Relaxed structures: Zr3Ti3Ge2P

In Zr3Ti3Ge2P, every Ge atom was replaced by Si, Ga or Sn. Each began in the structure of Zr3Ti3Ge2P, and the atoms and the lattice relaxed within its symmetry.

Zr3Ti3Ge2P (P-62m), relaxed in BEEF-vdW (VASP):
{"group": "P-62m", "cell": {"a": 7.004, "c": 3.733}, "sites": [["Ge", "2d", "1/3", "2/3", 0.5], ["P", "1a", 0, 0, 0], ["Ti", "3g", 0, 0.2404, 0.5], ["Zr", "3f", 0, 0.6006, 0]]}

Zr3Ti3Ge2P (P-62m), relaxed in vdW-DF-cx (VASP):
{"group": "P-62m", "cell": {"a": 6.944, "c": 3.699}, "sites": [["Ge", "2d", "1/3", "2/3", 0.5], ["P", "1a", 0, 0, 0], ["Ti", "3g", 0, 0.2414, 0.5], ["Zr", "3f", 0, 0.5999, 0]]}

Zr3Ti3Ge2P (P-62m), relaxed in r2SCAN+SOC (our DFT code):
{"group": "P-62m", "cell": {"a": 6.977, "c": 3.741}, "sites": [["Ge", "2d", "1/3", "2/3", 0.5], ["P", "1a", 0, 0, 0], ["Ti", "3g", 0, 0.2395, 0.5], ["Zr", "3f", 0, 0.6, 0]]}

Zr3Ti3Ge2P (P-62m), relaxed in HSE06 (our DFT code):
{"group": "P-62m", "cell": {"a": 6.936, "c": 3.745}, "sites": [["Ge", "2d", "1/3", "2/3", 0.5], ["P", "1a", 0, 0, 0], ["Ti", "3g", 0, 0.2373, 0.5], ["Zr", "3f", 0, 0.6006, 0]]}

Zr3Ti3Si2P (P-62m), relaxed in PBEsol (our DFT code):
{"group": "P-62m", "cell": {"a": 6.911, "c": 3.642}, "sites": [["P", "1a", 0, 0, 0], ["Si", "2d", "1/3", "2/3", 0.5], ["Ti", "3g", 0, 0.2459, 0.5], ["Zr", "3f", 0, 0.5972, 0]]}

Zr3Ti3Si2P (P-62m), relaxed in r2SCAN+SOC (our DFT code):
{"group": "P-62m", "cell": {"a": 6.961, "c": 3.682}, "sites": [["P", "1a", 0, 0, 0], ["Si", "2d", "1/3", "2/3", 0.5], ["Ti", "3g", 0, 0.2452, 0.5], ["Zr", "3f", 0, 0.5967, 0]]}

Zr3Ti3Si2P (P-62m), relaxed in HSE06 (our DFT code):
{"group": "P-62m", "cell": {"a": 6.92, "c": 3.683}, "sites": [["P", "1a", 0, 0, 0], ["Si", "2d", "1/3", "2/3", 0.5], ["Ti", "3g", 0, 0.2432, 0.5], ["Zr", "3f", 0, 0.5972, 0]]}

Zr3Ti3Ga2P (P-62m), relaxed in PBEsol (our DFT code):
{"group": "P-62m", "cell": {"a": 7.055, "c": 3.622}, "sites": [["Ga", "2d", "1/3", "2/3", 0.5], ["P", "1a", 0, 0, 0], ["Ti", "3g", 0, 0.2432, 0.5], ["Zr", "3f", 0, 0.6053, 0]]}

Zr3Ti3Ga2P (P-62m), relaxed in r2SCAN+SOC (our DFT code):
{"group": "P-62m", "cell": {"a": 7.119, "c": 3.652}, "sites": [["Ga", "2d", "1/3", "2/3", 0.5], ["P", "1a", 0, 0, 0], ["Ti", "3g", 0, 0.2426, 0.5], ["Zr", "3f", 0, 0.6044, 0]]}

Zr3Ti3Ga2P (P-62m), relaxed in HSE06 (our DFT code):
{"group": "P-62m", "cell": {"a": 7.101, "c": 3.644}, "sites": [["Ga", "2d", "1/3", "2/3", 0.5], ["P", "1a", 0, 0, 0], ["Ti", "3g", 0, 0.2394, 0.5], ["Zr", "3f", 0, 0.6052, 0]]}

Zr3Ti3Sn2P (P-62m), relaxed in PBEsol (our DFT code):
{"group": "P-62m", "cell": {"a": 7.198, "c": 3.772}, "sites": [["P", "1a", 0, 0, 0], ["Sn", "2d", "1/3", "2/3", 0.5], ["Ti", "3g", 0, 0.2298, 0.5], ["Zr", "3f", 0, 0.6163, 0]]}

Zr3Ti3Sn2P (P-62m), relaxed in BEEF-vdW (VASP):
{"group": "P-62m", "cell": {"a": 7.288, "c": 3.814}, "sites": [["P", "1a", 0, 0, 0], ["Sn", "2d", "1/3", "2/3", 0.5], ["Ti", "3g", 0, 0.2294, 0.5], ["Zr", "3f", 0, 0.6173, 0]]}

Zr3Ti3Sn2P (P-62m), relaxed in vdW-DF-cx (VASP):
{"group": "P-62m", "cell": {"a": 7.208, "c": 3.783}, "sites": [["P", "1a", 0, 0, 0], ["Sn", "2d", "1/3", "2/3", 0.5], ["Ti", "3g", 0, 0.2305, 0.5], ["Zr", "3f", 0, 0.6156, 0]]}

Zr3Ti3Sn2P (P-62m), relaxed in r2SCAN+SOC (our DFT code):
{"group": "P-62m", "cell": {"a": 7.245, "c": 3.827}, "sites": [["P", "1a", 0, 0, 0], ["Sn", "2d", "1/3", "2/3", 0.5], ["Ti", "3g", 0, 0.2287, 0.5], ["Zr", "3f", 0, 0.6153, 0]]}

Zr3Ti3Sn2P (P-62m), relaxed in HSE06 (our DFT code):
{"group": "P-62m", "cell": {"a": 7.2, "c": 3.831}, "sites": [["P", "1a", 0, 0, 0], ["Sn", "2d", "1/3", "2/3", 0.5], ["Ti", "3g", 0, 0.2268, 0.5], ["Zr", "3f", 0, 0.6156, 0]]}

Zr3Ti3Sn2P (P-62m), held on the lattice of Zr3Ti3Ge2P, relaxed in r2SCAN (our DFT code):
{"group": "P-62m", "cell": {"a": 6.976, "c": 3.742}, "sites": [["P", "1a", 0, 0, 0], ["Sn", "2d", "1/3", "2/3", 0.5], ["Ti", "3g", 0, 0.2307, 0.5], ["Zr", "3f", 0, 0.6113, 0]]}

Zr3Ti3Sn2P (P-62m), held on the lattice of Zr3Ti3Ge2P, relaxed in PBEsol (our DFT code):
{"group": "P-62m", "cell": {"a": 6.933, "c": 3.689}, "sites": [["P", "1a", 0, 0, 0], ["Sn", "2d", "1/3", "2/3", 0.5], ["Ti", "3g", 0, 0.2319, 0.5], ["Zr", "3f", 0, 0.6123, 0]]}

Zr3Ti3Sn2P (P-62m), held on the lattice of Zr3Ti3Ge2P, relaxed in r2SCAN+SOC (our DFT code):
{"group": "P-62m", "cell": {"a": 6.976, "c": 3.741}, "sites": [["P", "1a", 0, 0, 0], ["Sn", "2d", "1/3", "2/3", 0.5], ["Ti", "3g", 0, 0.2307, 0.5], ["Zr", "3f", 0, 0.6113, 0]]}

Zr3Ti3Sn2P (P-62m), held on the lattice of Zr3Ti3Ge2P, relaxed in HSE06 (our DFT code):
{"group": "P-62m", "cell": {"a": 6.935, "c": 3.746}, "sites": [["P", "1a", 0, 0, 0], ["Sn", "2d", "1/3", "2/3", 0.5], ["Ti", "3g", 0, 0.2291, 0.5], ["Zr", "3f", 0, 0.6112, 0]]}
